Relaxed point defects in FeRuAl4 (F222)

Each is one defect in a periodic cell, named by the atoms that it adds and removes. Nearby atoms may have rearranged, and its site needn't be the most stable one. Unless it was free, the lattice is the bulk crystal's, which may come from another functional.

One Fe vacancy (Al48Fe11Ru12, net moment 1 μB), relaxed in r2SCAN:
71
Lattice="0 9.3402 0 3.9452 2.335 8.7005 11.8355 -7.0051 0" pbc="T T T"
Al 6.509 -2.33 0
Al 9.19 -2.334 0.001
Al 10.428 -0.075 0.025
Al 5.283 0.005 0.001
Fe 7.88 -0.007 0.007
Fe 3.954 2.343 0.006
Al 6.552 2.327 0.003
Al 9.278 2.339 0.001
Al 1.407 2.414 0.026
Fe 0.001 4.672 0
Ru 9.87 -3.508 2.168
Al 12.44 -3.506 2.19
Ru 5.905 -1.165 2.173
Al 8.499 -1.168 2.181
Al 11.232 -1.161 2.188
Ru 1.96 1.178 2.165
Al 4.562 1.169 2.181
Al 7.276 1.168 2.184
Ru 9.876 1.161 2.164
Al 12.439 1.177 2.196
Al 3.338 3.505 2.179
Ru 5.931 3.501 2.171
Al 8.523 3.496 2.169
Al 11.233 3.497 2.19
Ru 1.97 5.847 2.172
Al 4.561 5.842 2.166
Al 7.278 5.833 2.174
Al 3.314 8.182 2.163
Al 6.53 0 4.349
Al 9.241 0.001 4.349
Al 2.591 2.34 4.347
Al 5.306 2.337 4.347
Fe 3.946 4.678 4.343
Al 9.25 4.665 4.349
Al 2.588 7.019 4.344
Al 5.3 7 4.346
Fe 7.889 7.001 4.349
Fe 3.941 9.338 4.346
Fe 11.839 -4.667 4.357
Al 10.479 -2.337 4.352
Al 13.193 -2.33 4.352
Fe 11.837 0.001 4.356
Fe 7.893 2.338 4.352
Al 10.476 2.333 4.356
Al 13.19 2.348 4.359
Al 6.542 4.667 4.353
Ru 13.82 -3.492 6.534
Ru 9.864 -1.166 6.522
Al 12.45 -1.166 6.521
Ru 5.903 1.161 6.536
Al 8.508 1.167 6.52
Al 11.224 1.171 6.529
Ru 13.813 1.177 6.533
Al 4.547 3.497 6.513
Al 7.262 3.495 6.534
Ru 9.862 3.502 6.535
Al 12.46 3.512 6.54
Al 3.341 5.836 6.507
Ru 5.912 5.831 6.532
Al 8.501 5.833 6.521
Al 11.216 5.84 6.525
Al 4.55 8.179 6.51
Al 7.277 8.173 6.517
Al 3.341 10.515 6.51
Fe 11.837 -2.328 8.695
Al 14.379 -2.257 8.674
Al 6.502 2.337 8.7
Al 6.591 7.008 8.7
Al 9.272 6.997 8.695
Al 5.348 9.265 8.676
Fe 7.89 9.334 8.693
